Relaxed point defects in CaNiVP2O9 (Pnma)

Each is one defect in a periodic cell, named by the atoms that it adds and removes. Nearby atoms may have rearranged, and its site needn't be the most stable one. Unless it was free, the lattice is the bulk crystal's, which may come from another functional.

One interstitial Mg atom (Ca16MgNi16O144P32V16), relaxed in r2SCAN+U with the lattice free:
225
Lattice="-0.0032 12.8298 0.0133 14.0763 12.8261 0.0855 -0.0789 6.3991 -14.8106" pbc="T T T"
Ni -0.049 12.812 -14.782
Ni -0.045 16.022 -14.78
O 7.12 14.423 -14.748
O 6.8 24.036 -14.749
O 10.215 20.82 -14.498
O 10.194 27.263 -14.373
O 1.758 9.942 -13.987
O 1.766 12.477 -13.973
O 1.772 16.362 -13.966
O 1.764 18.899 -13.977
P 2.616 11.206 -13.917
Ca 3 14.417 -13.855
P 2.62 17.633 -13.93
Ca 3.006 20.839 -13.919
O 5.113 13.213 -13.782
O 5.117 15.64 -13.776
O 5.114 19.616 -13.809
O 5.112 22.039 -13.806
P 6.059 14.423 -13.666
P 6.069 20.83 -13.718
O 13.145 24.021 -13.657
O 13.155 30.472 -13.676
V 5.296 11.204 -13.624
V 5.313 17.635 -13.596
O 13.765 20.831 -13.502
O 13.843 27.243 -13.454
O 10.527 17.612 -13.242
O 10.553 24.056 -13.18
O 3.476 11.202 -12.621
O 3.499 17.636 -12.644
O 6.784 20.824 -12.373
O 6.751 14.424 -12.302
V 12.343 17.622 -12.238
V 12.349 24.037 -12.183
O 6.061 11.216 -12.126
O 6.102 17.626 -12.111
P 13.08 20.829 -12.134
P 13.123 27.243 -12.104
P 9.636 17.612 -11.971
O 12.127 19.614 -12.027
Ca 9.986 20.837 -11.952
O 12.13 22.041 -12.015
O 12.169 26.032 -12.012
O 12.166 28.456 -12.024
Ca 10.051 14.411 -11.9
O 8.788 16.348 -11.882
O 8.796 18.875 -11.875
O 8.803 22.785 -11.881
P 9.65 24.048 -11.911
O 8.802 25.315 -11.864
O 3.119 7.994 -11.377
O 3.161 14.417 -11.324
O 0.064 7.999 -11.143
Ni 6.953 12.807 -11.086
O 0.076 14.42 -11.086
Ni 6.951 16.023 -11.054
Ni 6.95 22.41 -11.078
O 13.754 17.615 -10.992
Ni 6.948 19.262 -11.047
O 13.773 24.034 -10.953
O 10.749 17.598 -10.869
O 10.741 24.046 -10.794
O 5.075 9.267 -10.343
O 5.118 13.155 -10.272
O 5.111 15.687 -10.278
O 5.072 19.561 -10.328
P 4.229 20.83 -10.27
Ca 3.879 11.214 -10.23
P 4.264 14.419 -10.218
Ca 3.85 17.623 -10.203
O 1.707 6.003 -10.139
O 1.739 9.997 -10.137
O 1.739 12.419 -10.116
O 1.714 16.41 -10.123
O 7.73 20.843 -10.103
V 1.542 8.005 -9.974
P 0.792 11.206 -9.995
O 7.88 14.413 -10.048
P 0.763 17.619 -10.013
V 1.564 14.41 -9.928
O 7.173 11.22 -9.842
O 7.101 17.595 -9.694
O 10.525 14.379 -9.454
O 10.519 20.918 -9.369
O 3.356 8.001 -8.994
O 3.379 14.419 -8.94
O 0.064 4.785 -8.659
O 0.132 11.196 -8.611
V 8.682 14.391 -8.573
Ca 11.165 17.559 -8.611
V 8.668 20.907 -8.605
O 0.766 8.023 -8.487
P 7.893 11.256 -8.494
O 8.954 16.354 -8.489
P 8.011 17.567 -8.476
O 9.023 18.762 -8.488
O 8.874 12.449 -8.428
O 0.798 14.394 -8.44
O 8.828 22.888 -8.324
Ca 10.949 24.01 -8.293
P 11.358 14.373 -8.133
O 12.22 15.635 -8.081
O 12.2 19.541 -8.09
P 11.33 20.795 -8.048
O 12.2 25.934 -8.045
O 12.134 22.076 -7.861
O 3.754 17.645 -7.775
O 3.812 11.213 -7.657
Ni -0.023 6.407 -7.414
Ni -0.019 9.606 -7.361
O 6.866 11.347 -7.389
Ni -0.012 12.806 -7.359
O 7.241 14.416 -7.356
Ni -0.027 16.004 -7.386
O 10.242 14.394 -7.057
O 7.31 17.723 -7.122
O 7.459 20.606 -7.053
O 10.221 20.643 -6.942
O 1.832 6.082 -6.713
O 1.823 16.364 -6.703
P 2.677 17.635 -6.66
Ca 3.12 8 -6.602
O 5.356 9.237 -6.557
O 1.857 9.933 -6.638
P 2.708 11.202 -6.558
O 1.858 12.474 -6.6
Ca 3.089 14.437 -6.487
O 5.22 15.633 -6.46
Mg 8.829 19.142 -6.5
O 5.201 19.649 -6.466
O 5.205 13.218 -6.374
P 6.167 14.431 -6.291
V 5.374 17.627 -6.257
V 5.41 11.239 -6.228
O 13.216 17.636 -6.237
P 6.174 20.812 -6.225
O 13.26 24.05 -6.188
O 13.891 20.818 -6.063
O 13.86 27.25 -6.035
O 10.529 17.733 -5.789
O 10.623 24.037 -5.787
O 3.513 17.625 -5.356
O 3.582 11.171 -5.27
O 6.832 14.457 -4.91
V 12.454 17.658 -4.764
O 6.64 20.834 -4.767
V 12.414 24.063 -4.752
O 6.141 11.192 -4.717
P 13.162 14.442 -4.686
P 13.228 20.839 -4.688
P 9.702 11.195 -4.552
O 12.205 13.23 -4.579
O 12.209 15.664 -4.599
O 6.123 17.692 -4.585
O 12.26 19.638 -4.551
O 12.281 22.054 -4.557
O 8.861 12.468 -4.501
Ca 10.073 14.415 -4.525
O 8.871 18.963 -4.502
O 8.84 22.757 -4.51
O 8.894 16.406 -4.387
P 9.742 17.656 -4.444
Ca 10.225 20.953 -4.156
O 3.254 14.447 -3.929
O 3.321 8.01 -3.848
O 0.224 8.005 -3.718
Ni 7.034 12.837 -3.678
O 0.134 14.462 -3.674
Ni 6.996 16.097 -3.668
Ni 7.019 9.621 -3.631
O 13.9 17.639 -3.579
Ni 6.964 19.219 -3.581
O 13.827 24.07 -3.512
O 10.817 17.721 -3.351
O 10.764 23.985 -3.392
Ca 4.029 17.659 -3.071
O 5.195 13.155 -2.885
Ca 3.944 11.222 -2.789
P 4.345 14.424 -2.809
O 5.195 15.688 -2.823
O 1.852 3.601 -2.739
O 1.86 6.028 -2.73
O 5.214 6.767 -2.663
P 4.37 8.036 -2.692
O 5.222 9.307 -2.736
O 1.821 10.02 -2.742
O 1.818 12.446 -2.743
P 0.914 4.817 -2.603
P 0.876 11.232 -2.591
O 7.959 14.43 -2.636
O 7.999 20.847 -2.582
V 1.674 8.022 -2.514
V 1.646 14.441 -2.531
O 7.288 11.236 -2.442
O 7.322 17.648 -2.38
O 10.523 14.428 -2.079
O 10.539 20.861 -1.934
O 3.432 8.078 -1.453
O 3.447 14.388 -1.54
O 0.233 4.821 -1.231
O 0.256 11.225 -1.193
O 0.887 1.611 -1.051
V 8.693 14.438 -1.131
O 0.857 8.019 -1.048
P 7.923 11.233 -1.048
P 7.955 17.64 -0.993
V 8.685 20.849 -1.047
O 8.87 10.016 -0.91
Ca 10.986 11.234 -0.857
O 8.878 12.442 -0.921
O 8.907 16.426 -0.881
O 8.903 18.859 -0.856
P 11.395 14.426 -0.789
O 12.249 13.158 -0.742
O 12.246 15.696 -0.73
Ca 11.012 17.634 -0.73
O 12.235 19.587 -0.598
P 11.396 20.859 -0.632
O 12.24 22.129 -0.607
O 3.808 4.811 -0.19
O 3.789 11.231 -0.228
Ni 0.011 3.21 -0.002
O 6.838 11.232 -0.001
Ni 0.013 12.841 0.006
O 7.177 14.434 -0.016

One interstitial Zn atom (Ca16Ni16O144P32V16Zn), relaxed in r2SCAN+U with the lattice free:
225
Lattice="-0.0068 12.8334 -0.0075 14.0922 12.826 -0.0848 0.0853 -6.408 -14.7826" pbc="T T T"
O 7.253 1.598 -14.802
Ni 14.149 6.41 -14.837
Ni 14.145 16.017 -14.836
O 10.351 8.019 -14.602
O 10.309 14.429 -14.57
O 1.9 -2.878 -13.999
O 1.906 -0.352 -13.998
O 1.905 3.566 -13.95
O 1.906 6.096 -13.978
Ca 3.154 8.02 -13.952
P 2.749 -1.614 -13.918
Ca 3.09 1.614 -13.926
P 2.753 4.828 -13.93
O 5.275 6.81 -13.851
O 5.236 0.388 -13.84
O 5.239 2.816 -13.847
O 5.271 9.235 -13.841
O 13.292 11.23 -13.817
O 13.263 17.649 -13.795
P 6.188 1.602 -13.729
V 5.453 4.813 -13.673
P 6.226 8.022 -13.749
O 13.951 8.027 -13.62
V 5.446 11.229 -13.639
O 13.971 14.426 -13.547
O 10.675 4.805 -13.318
O 10.686 11.236 -13.294
O 3.662 4.839 -12.667
O 3.636 -1.619 -12.643
O 6.871 1.603 -12.359
O 6.927 8.022 -12.389
P 13.253 8.025 -12.258
V 12.5 11.236 -12.335
V 12.478 17.637 -12.308
O 6.25 4.8 -12.2
O 12.309 9.241 -12.154
O 6.237 11.246 -12.172
P 13.252 14.431 -12.204
O 12.307 6.815 -12.145
Ca 10.19 8.019 -12.081
O 12.297 13.216 -12.118
O 12.296 15.641 -12.118
O 8.944 3.544 -11.97
P 9.801 4.809 -12.03
O 8.949 6.08 -11.983
O 8.951 9.963 -11.979
P 9.801 11.233 -12.012
O 8.946 12.5 -11.965
Ca 10.188 14.442 -12.028
O 3.302 8.044 -11.455
O 3.316 1.593 -11.361
Ni 7.133 6.414 -11.162
Ni 7.132 9.626 -11.158
Ni 7.118 3.209 -11.14
O 0.212 8.037 -11.095
O 13.953 11.229 -11.127
Ni 7.113 12.842 -11.138
O 13.96 17.639 -11.136
O 0.186 1.603 -11.007
O 10.89 11.227 -10.901
O 10.897 17.647 -10.944
O 5.265 6.76 -10.424
P 4.424 8.032 -10.381
O 5.269 9.302 -10.407
O 5.276 0.334 -10.309
P 4.422 1.602 -10.263
O 5.273 2.872 -10.326
Ca 4.035 4.81 -10.302
O 1.926 3.601 -10.173
O 1.924 6.035 -10.2
Ca 4.007 11.239 -10.229
O 1.902 -0.385 -10.127
O 7.977 8.019 -10.094
O 1.888 10.02 -10.137
O 7.991 14.443 -10.096
P 0.949 -1.595 -9.996
P 0.981 4.817 -10.036
V 1.711 8.022 -9.981
V 1.719 1.613 -9.915
O 7.356 4.818 -9.921
O 7.362 11.228 -9.939
O 10.552 8.081 -9.675
O 10.562 14.396 -9.603
O 3.562 8.027 -9.083
O 3.552 1.608 -8.972
O 0.313 -1.591 -8.603
O 0.394 4.829 -8.628
V 8.786 8.022 -8.626
V 8.763 14.441 -8.608
P 8.03 4.816 -8.546
P 7.99 11.233 -8.545
O 12.323 19.602 -8.469
O 1.001 1.613 -8.401
O 8.977 6.028 -8.418
O 1.027 8.001 -8.443
P 11.484 8.037 -8.433
O 12.337 9.307 -8.379
O 8.935 10.019 -8.398
Ca 11.057 11.227 -8.358
O 8.935 12.446 -8.401
O 8.96 16.432 -8.415
O 12.314 13.159 -8.268
P 11.466 14.431 -8.339
O 12.318 15.693 -8.326
Ca 11.133 17.657 -8.086
O 3.81 4.889 -7.687
O 3.79 11.172 -7.661
O 6.934 4.819 -7.494
O 6.872 11.244 -7.529
Ni 14.113 16.103 -7.451
Ni 14.074 19.221 -7.536
Ni 0.048 -3.204 -7.414
Ni 0.057 0.014 -7.376
O 7.329 8.001 -7.432
O 7.269 14.448 -7.445
O 10.428 8.008 -7.282
O 10.378 14.452 -7.215
Ca 3.252 8.11 -6.836
O 1.884 -0.358 -6.553
O 1.909 3.57 -6.588
Ca 3.111 1.583 -6.54
O 5.256 2.831 -6.488
P 2.793 4.796 -6.541
O 1.919 6.118 -6.464
O 5.294 6.806 -6.498
O 5.31 9.226 -6.503
O 1.867 9.934 -6.546
P 2.723 11.204 -6.516
O 5.237 13.233 -6.5
O 13.217 17.703 -6.55
P 6.258 8.011 -6.373
O 13.246 11.202 -6.422
P 6.196 14.442 -6.383
V 5.497 4.818 -6.292
V 5.441 11.237 -6.309
O 13.773 20.838 -6.339
O 13.919 14.456 -6.234
O 10.671 11.206 -5.882
O 10.585 17.606 -5.803
O 3.655 4.821 -5.254
O 3.647 11.214 -5.268
O 6.927 8 -5
O 6.868 14.429 -5.007
O 6.271 11.233 -4.864
V 12.493 11.251 -4.922
P 13.258 14.435 -4.853
V 12.434 17.623 -4.891
P 13.209 20.834 -4.915
O 6.276 4.798 -4.828
O 12.302 13.22 -4.759
Ca 10.182 14.441 -4.663
O 12.304 15.633 -4.69
O 12.251 19.66 -4.704
Zn 1.634 6.414 -4.577
Ca 10.169 8.005 -4.56
P 9.794 11.222 -4.596
O 12.37 22.082 -4.643
O 8.944 9.952 -4.526
O 8.941 12.49 -4.549
P 9.758 17.631 -4.494
O 8.91 18.907 -4.454
O 8.911 16.358 -4.429
O 3.215 7.88 -4.132
O 3.261 1.575 -4.002
O 0.23 4.901 -3.913
O 0.36 7.85 -3.922
Ni 7.074 9.615 -3.786
Ni 7.075 12.815 -3.776
O 0.24 1.604 -3.705
Ni 7.069 6.41 -3.735
O 13.946 11.307 -3.745
Ni 7.062 16.01 -3.741
O 10.894 11.229 -3.493
O 10.845 17.654 -3.386
O 5.151 9.262 -3.193
O 5.197 6.725 -3.018
P 4.335 7.984 -3.028
O 5.211 13.119 -2.996
O 5.227 15.65 -2.973
P 4.364 14.387 -2.926
Ca 3.955 11.198 -2.778
O 7.877 8.03 -2.671
O 1.843 10.081 -2.719
O 1.86 12.467 -2.665
O 7.893 14.398 -2.697
O 1.94 3.543 -2.605
P 0.99 4.747 -2.59
Ca 4.127 4.747 -2.565
O 1.991 5.957 -2.609
P 0.889 11.269 -2.573
V 1.687 1.572 -2.496
O 7.237 11.203 -2.536
O 7.153 17.631 -2.486
V 1.677 8.107 -2.447
O 10.485 14.422 -2.204
O 10.461 20.849 -2.17
O 3.533 8.086 -1.699
O 3.518 14.393 -1.614
O 0.115 4.777 -1.348
V 8.651 8.013 -1.181
O 0.183 11.24 -1.218
P 7.896 11.213 -1.152
V 8.67 14.42 -1.216
P 7.874 17.632 -1.13
O 0.887 1.594 -1.022
O 8.844 10.004 -1.013
O 8.843 12.426 -1.03
O 8.826 16.422 -1.035
O 8.819 18.846 -1.029
O 0.767 8.033 -0.933
Ca 10.982 11.222 -0.931
O 12.224 13.163 -0.866
P 11.369 14.426 -0.925
O 12.216 15.695 -0.867
Ca 10.958 17.634 -0.948
P 11.338 20.845 -0.881
O 12.182 19.576 -0.824
O 12.182 22.111 -0.817
O 3.753 11.227 -0.271
O 3.774 4.786 -0.24
O 6.801 11.215 -0.111
O 7.188 14.433 -0.053
Ni 14.057 16.03 -0.09
O 6.81 17.633 -0.055
Ni 14.056 19.276 -0.091

One interstitial Be atom (BeCa16Ni16O144P32V16, net moment 2 μB), relaxed in r2SCAN+U with the lattice free:
225
Lattice="-0.0007 12.805 0.0008 14.1566 12.8042 0.0185 -0.0183 6.4015 -14.6724" pbc="T T T"
O 10.395 27.217 -14.401
O 10.462 20.796 -14.337
O 1.832 12.489 -13.859
O 1.828 16.317 -13.864
O 1.829 9.959 -13.843
P 2.689 11.225 -13.801
Ca 3.112 14.403 -13.788
P 2.682 17.582 -13.816
O 1.824 18.847 -13.845
O 5.235 13.2 -13.692
O 5.237 15.612 -13.697
P 6.194 14.405 -13.587
O 5.114 19.587 -13.621
Ca 2.978 20.806 -13.605
P 6.046 20.805 -13.609
O 5.111 22.019 -13.616
O 13.258 24.019 -13.631
O 13.242 30.396 -13.642
V 5.376 11.224 -13.518
V 5.383 17.584 -13.514
O 13.889 27.207 -13.473
O 13.95 20.806 -13.437
O 10.676 17.59 -13.115
O 10.683 24.021 -13.11
O 3.569 11.237 -12.515
O 3.578 17.568 -12.541
O 6.97 20.803 -12.397
O 6.883 14.407 -12.22
O 6.218 17.604 -12.065
V 12.494 17.601 -12.142
P 13.277 20.806 -12.06
V 12.498 24.01 -12.135
P 13.257 27.207 -12.082
O 6.191 11.203 -12.049
O 12.328 19.594 -11.943
O 12.328 22.018 -11.941
O 12.312 25.995 -11.937
Ca 10.19 27.207 -11.901
O 12.311 28.419 -11.939
O 8.941 16.335 -11.767
P 9.794 17.6 -11.833
O 8.946 18.87 -11.792
Ca 10.21 20.807 -11.846
O 8.942 22.743 -11.797
P 9.793 24.011 -11.834
O 8.937 25.275 -11.771
O 3.265 7.998 -11.257
O 3.277 14.406 -11.306
O 0.204 14.402 -11.071
O 0.204 8.002 -11.027
Ni 7.08 12.8 -10.989
Ni 7.086 16.008 -10.981
O 14.003 17.611 -11.021
Ni 7.098 19.206 -11.028
Ni 7.092 22.404 -11.036
O 13.992 24.001 -10.987
O 10.899 17.612 -10.733
O 10.891 23.999 -10.727
O 5.24 9.258 -10.253
O 5.236 19.539 -10.257
O 5.222 13.139 -10.232
P 4.373 14.407 -10.2
O 5.219 15.676 -10.237
P 4.384 20.802 -10.168
O 1.864 9.988 -10.058
Ca 3.987 11.199 -10.1
O 1.859 12.411 -10.066
O 1.845 16.395 -10.062
Ca 3.968 17.606 -10.079
O 1.851 18.82 -10.052
P 0.897 17.609 -9.954
O 7.951 20.808 -9.985
V 1.675 8.002 -9.85
P 0.911 11.199 -9.945
V 1.667 14.403 -9.898
O 7.912 14.401 -9.901
O 7.267 11.191 -9.76
O 7.28 17.616 -9.759
O 10.535 14.385 -9.469
O 10.552 20.823 -9.456
O 3.509 8 -8.885
O 3.478 14.404 -8.927
O 0.197 4.807 -8.596
O 0.242 11.195 -8.569
V 8.73 20.803 -8.487
O 0.893 8.015 -8.376
P 7.966 11.193 -8.396
O 0.896 14.392 -8.411
V 8.739 14.406 -8.443
P 7.983 17.612 -8.392
O 8.916 12.405 -8.289
O 8.943 16.398 -8.309
O 8.947 18.825 -8.321
O 8.922 22.79 -8.302
P 11.456 14.392 -8.214
O 12.304 15.664 -8.191
Ca 11.054 17.604 -8.215
P 11.445 20.816 -8.179
Ca 11.039 24.008 -8.225
O 12.313 25.932 -8.181
O 12.295 19.547 -8.146
O 12.303 22.081 -8.136
O 3.722 17.608 -7.664
O 3.792 11.19 -7.589
Ni -0.001 12.797 -7.366
Ni 14.132 28.809 -7.365
Ni 0 9.605 -7.339
O 6.918 11.183 -7.307
O 6.967 17.621 -7.291
Ni 14.134 19.21 -7.339
O 7.271 20.821 -7.301
O 7.349 14.39 -7.171
O 10.389 14.394 -7.076
O 10.352 20.814 -7.069
O 1.806 6.075 -6.566
Ca 3.117 14.418 -6.609
O 1.803 16.327 -6.582
O 1.847 9.934 -6.512
P 2.698 11.204 -6.477
O 1.85 12.477 -6.538
O 5.196 15.557 -6.461
P 2.649 17.604 -6.54
Ca 3.126 7.988 -6.438
O 5.249 9.25 -6.359
O 5.233 13.151 -6.447
O 5.209 19.65 -6.379
O 13.264 17.602 -6.291
O 13.278 24.011 -6.28
V 5.414 11.204 -6.171
P 6.147 14.384 -6.246
V 5.368 17.6 -6.232
P 6.18 20.821 -6.244
O 13.881 27.205 -6.161
O 13.895 20.809 -6.12
O 10.71 17.608 -5.797
O 10.703 24.007 -5.799
O 3.518 17.594 -5.26
O 3.587 11.219 -5.198
O 6.847 20.811 -4.865
O 6.662 14.387 -4.8
P 13.28 14.403 -4.759
V 12.516 17.611 -4.793
V 12.505 24.001 -4.796
P 13.273 20.807 -4.723
O 6.136 11.257 -4.639
O 12.339 13.191 -4.592
Ca 10.238 14.405 -4.556
O 12.341 15.615 -4.594
O 12.325 19.594 -4.582
O 12.322 22.018 -4.581
P 9.795 11.21 -4.539
O 8.956 12.493 -4.52
O 8.968 16.31 -4.512
O 6.09 17.556 -4.534
P 9.8 17.595 -4.535
O 8.936 18.85 -4.49
Ca 10.172 20.798 -4.541
O 8.931 22.756 -4.502
O 3.349 8.003 -3.894
O 0.259 14.406 -3.78
O 3.458 14.409 -3.796
O 0.233 8 -3.724
Ni 7.101 9.602 -3.658
Ni 7.15 12.789 -3.692
Ni 7.126 16.062 -3.726
O 14.028 17.607 -3.652
Ni 7.057 19.143 -3.687
O 13.995 24.006 -3.639
O 10.885 17.591 -3.409
O 10.869 24.02 -3.408
Ca 4.111 17.608 -3.009
O 5.273 6.758 -2.752
P 4.419 8.017 -2.754
O 5.269 9.29 -2.804
Ca 4.005 11.193 -2.8
O 1.893 3.569 -2.737
O 1.918 6.004 -2.744
O 1.888 10.003 -2.744
O 1.866 12.432 -2.737
P 0.959 4.801 -2.619
P 0.928 11.205 -2.614
O 7.766 14.408 -2.552
O 8.015 20.807 -2.628
V 1.709 7.998 -2.545
O 7.418 11.213 -2.462
V 1.621 14.409 -2.507
P 4.321 14.392 -2.55
O 5.333 13.209 -2.413
O 5.326 15.571 -2.373
O 7.426 17.587 -2.423
O 10.601 14.406 -2.086
O 10.573 20.802 -2.122
Be 6.443 14.425 -1.765
O 3.493 8.046 -1.506
O 3.344 14.369 -1.372
O 0.293 4.805 -1.238
O 0.278 11.2 -1.229
O 0.79 1.603 -1.077
O 0.907 7.998 -1.075
V 8.764 20.801 -1.137
P 7.999 11.203 -1.045
V 8.895 14.408 -1.005
P 8.013 17.603 -1.018
O 8.93 9.983 -0.888
Ca 11.068 11.195 -0.853
O 8.951 12.406 -0.859
Ca 11.076 17.612 -0.863
O 8.946 18.826 -0.869
P 11.483 20.807 -0.86
O 12.359 13.125 -0.819
P 11.524 14.402 -0.832
O 12.358 15.68 -0.808
O 8.97 16.401 -0.833
O 12.336 19.538 -0.83
O 12.337 22.076 -0.841
O 3.79 11.186 -0.259
O 3.812 4.819 -0.224
O 6.901 14.405 -0.245
O 6.847 11.24 -0.065
Ni 0.017 3.226 0
Ni 0.021 6.405 -0.03
O 7.266 8.002 0.009
Ni 0.014 9.595 -0.029
Ni 0.01 12.783 0.002
O 6.879 17.568 -0.016

One interstitial Fe atom (Ca16FeNi16O144P32V16, net moment 4 μB), relaxed in r2SCAN+U with the lattice free:
225
Lattice="-0.0102 12.8197 0.0268 14.1442 12.8083 0.0562 -0.0357 6.3786 -14.7141" pbc="T T T"
O 7.199 14.382 -14.674
Ni 14.099 19.194 -14.647
Ni 14.092 22.387 -14.638
Ni 14.095 25.599 -14.623
Ni 14.097 28.806 -14.621
O 10.288 20.794 -14.432
O 10.283 27.21 -14.367
O 1.792 9.914 -13.882
O 1.797 12.451 -13.883
O 1.796 16.33 -13.88
O 1.796 18.869 -13.875
P 2.647 11.181 -13.839
Ca 3.046 14.392 -13.754
P 2.646 17.599 -13.842
Ca 3.055 20.804 -13.822
O 5.165 13.168 -13.747
O 5.171 15.596 -13.736
O 5.165 19.587 -13.742
O 5.162 22.01 -13.735
P 6.112 14.379 -13.621
P 6.121 20.799 -13.63
O 13.211 23.986 -13.583
O 13.237 30.416 -13.564
V 5.361 11.173 -13.538
V 5.355 17.598 -13.545
O 13.843 20.788 -13.422
O 13.887 27.201 -13.395
O 10.652 17.56 -13.155
O 10.634 24.023 -13.103
O 3.541 11.182 -12.566
O 3.541 17.591 -12.566
O 6.802 20.799 -12.267
O 6.777 14.367 -12.243
O 6.127 11.18 -12.054
O 6.131 17.587 -12.065
V 12.435 17.585 -12.131
V 12.432 23.993 -12.098
P 13.178 20.79 -12.042
P 13.21 27.198 -12.022
O 8.878 16.298 -11.877
P 9.722 17.573 -11.909
O 8.875 18.837 -11.884
O 12.233 19.575 -11.914
O 12.231 22.002 -11.91
O 12.261 25.986 -11.911
O 12.257 28.409 -11.908
O 8.876 22.737 -11.819
P 9.722 24.001 -11.841
O 8.87 25.268 -11.798
Ca 10.137 27.192 -11.839
Ca 10.07 20.787 -11.681
O 3.22 7.971 -11.293
O 3.247 14.406 -11.255
Ni 7.034 15.972 -11.06
O 0.122 7.987 -11.045
Ni 7.029 12.766 -11.022
O 0.139 14.386 -11.015
Ni 7.05 19.239 -11.004
Ni 7.053 22.339 -10.959
O 13.869 17.58 -10.907
O 13.908 23.997 -10.921
O 10.791 17.577 -10.762
O 10.809 23.995 -10.717
O 5.173 9.231 -10.233
O 5.187 13.126 -10.192
O 5.2 15.665 -10.191
Ca 3.897 17.586 -10.175
O 5.158 19.51 -10.214
P 4.316 20.783 -10.161
O 1.808 9.978 -10.074
Ca 3.948 11.177 -10.147
O 1.815 12.403 -10.071
P 4.344 14.398 -10.142
O 1.784 16.383 -10.071
O 1.778 18.807 -10.074
O 7.956 14.368 -10.013
O 7.882 20.766 -9.992
V 1.621 7.983 -9.904
P 0.863 11.192 -9.94
V 1.63 14.39 -9.861
P 0.835 17.594 -9.925
O 7.339 17.566 -9.853
O 7.271 11.176 -9.793
O 10.559 14.327 -9.439
O 10.56 20.811 -9.337
O 3.432 7.965 -8.911
O 3.447 14.406 -8.87
O 0.221 4.773 -8.554
O 0.219 11.199 -8.551
V 8.727 14.336 -8.526
P 8.02 17.489 -8.506
O 0.884 7.982 -8.393
P 7.939 11.195 -8.417
O 0.865 14.39 -8.37
O 8.978 16.301 -8.398
V 8.74 20.795 -8.403
O 8.905 12.402 -8.316
Ca 11.102 17.578 -8.3
O 8.933 18.7 -8.204
O 8.863 22.821 -8.208
Ca 10.99 23.976 -8.192
P 11.43 14.354 -8.146
O 12.284 15.626 -8.116
O 12.307 19.524 -8.076
P 11.447 20.792 -8.059
O 12.273 25.908 -8.055
O 12.291 22.069 -8.029
O 3.784 11.215 -7.593
O 3.66 17.598 -7.571
O 6.858 11.273 -7.361
O 7.21 14.406 -7.377
O 6.959 17.468 -7.399
Ni -0.003 6.392 -7.346
Ni -0.003 9.603 -7.338
Ni -0.015 12.791 -7.32
Ni -0.028 15.976 -7.325
O 10.33 14.372 -7.045
O 7.315 20.516 -7.034
O 10.395 20.762 -6.919
O 1.785 6.048 -6.462
Ca 3.03 7.985 -6.532
O 5.273 9.228 -6.496
O 1.84 9.938 -6.536
P 2.694 11.204 -6.478
O 1.837 12.469 -6.512
O 1.769 16.316 -6.455
Ca 3.081 14.404 -6.43
O 5.191 15.585 -6.362
P 2.61 17.589 -6.408
O 5.083 19.626 -6.352
O 5.224 13.187 -6.335
P 6.18 14.402 -6.272
V 5.238 17.56 -6.252
V 5.403 11.223 -6.188
O 13.29 17.584 -6.247
P 6.068 20.791 -6.163
O 13.271 24.014 -6.203
Fe 7.85 18.672 -6.079
O 13.933 20.812 -6.073
O 13.882 27.196 -6.039
O 10.739 17.588 -5.722
O 10.668 23.988 -5.74
O 3.587 11.188 -5.204
O 3.522 17.57 -5.147
O 6.903 14.437 -4.921
V 12.554 17.606 -4.759
O 6.465 17.776 -4.819
O 6.163 11.177 -4.693
P 13.251 14.394 -4.677
O 6.619 20.832 -4.731
P 13.301 20.808 -4.683
V 12.48 24.022 -4.733
P 9.761 11.177 -4.51
O 8.922 12.454 -4.471
O 12.288 13.19 -4.549
Ca 10.169 14.382 -4.511
O 12.317 15.621 -4.548
O 9.015 18.91 -4.474
O 12.352 19.596 -4.55
O 12.356 22.022 -4.53
O 8.984 16.38 -4.4
P 9.887 17.601 -4.432
Ca 10.285 20.898 -4.403
O 8.882 22.736 -4.447
O 3.247 14.418 -3.934
O 3.301 8.027 -3.843
O 0.254 7.994 -3.709
Ni 7.082 12.834 -3.668
O 0.186 14.405 -3.661
Ni 7.076 16.088 -3.707
Ni 7.045 9.621 -3.613
O 14.01 17.621 -3.593
O 13.952 24.046 -3.556
Ni 6.969 19.249 -3.499
O 10.831 23.974 -3.354
O 10.914 17.662 -3.297
O 5.224 13.176 -2.898
P 4.369 14.442 -2.851
O 5.211 15.716 -2.943
Ca 3.967 11.227 -2.763
O 1.851 3.596 -2.667
Ca 3.945 4.801 -2.721
O 5.188 6.737 -2.704
P 4.361 8.027 -2.702
O 5.228 9.286 -2.726
O 1.836 10.013 -2.679
O 1.846 12.433 -2.672
P 0.908 4.812 -2.555
O 1.859 6.022 -2.648
P 0.888 11.226 -2.556
O 7.982 14.427 -2.623
O 7.963 20.824 -2.568
V 1.671 8.022 -2.478
V 1.665 14.422 -2.489
O 7.31 11.236 -2.439
O 7.303 17.626 -2.394
O 10.558 14.409 -2.1
O 10.55 20.836 -2.034
O 3.501 14.452 -1.556
O 3.442 8.041 -1.448
O 0.2 4.81 -1.2
O 0.217 11.224 -1.182
V 8.73 14.421 -1.118
V 8.72 20.829 -1.066
O 0.906 1.601 -1.026
O 0.842 8.018 -1.023
P 7.955 11.222 -1.049
P 7.962 17.62 -1.009
O 8.899 10.003 -0.925
Ca 11.024 11.216 -0.852
O 8.909 12.428 -0.918
O 8.916 16.413 -0.903
O 8.909 18.836 -0.886
O 12.289 13.142 -0.754
P 11.433 14.41 -0.809
O 12.292 15.675 -0.754
Ca 11.041 17.611 -0.753
O 12.277 19.563 -0.696
P 11.429 20.832 -0.747
O 12.277 22.101 -0.695
O 3.77 4.795 -0.241
O 3.77 11.225 -0.243
O 6.862 11.216 -0.01
O 7.208 14.425 -0.002
O 6.879 17.618 0.04
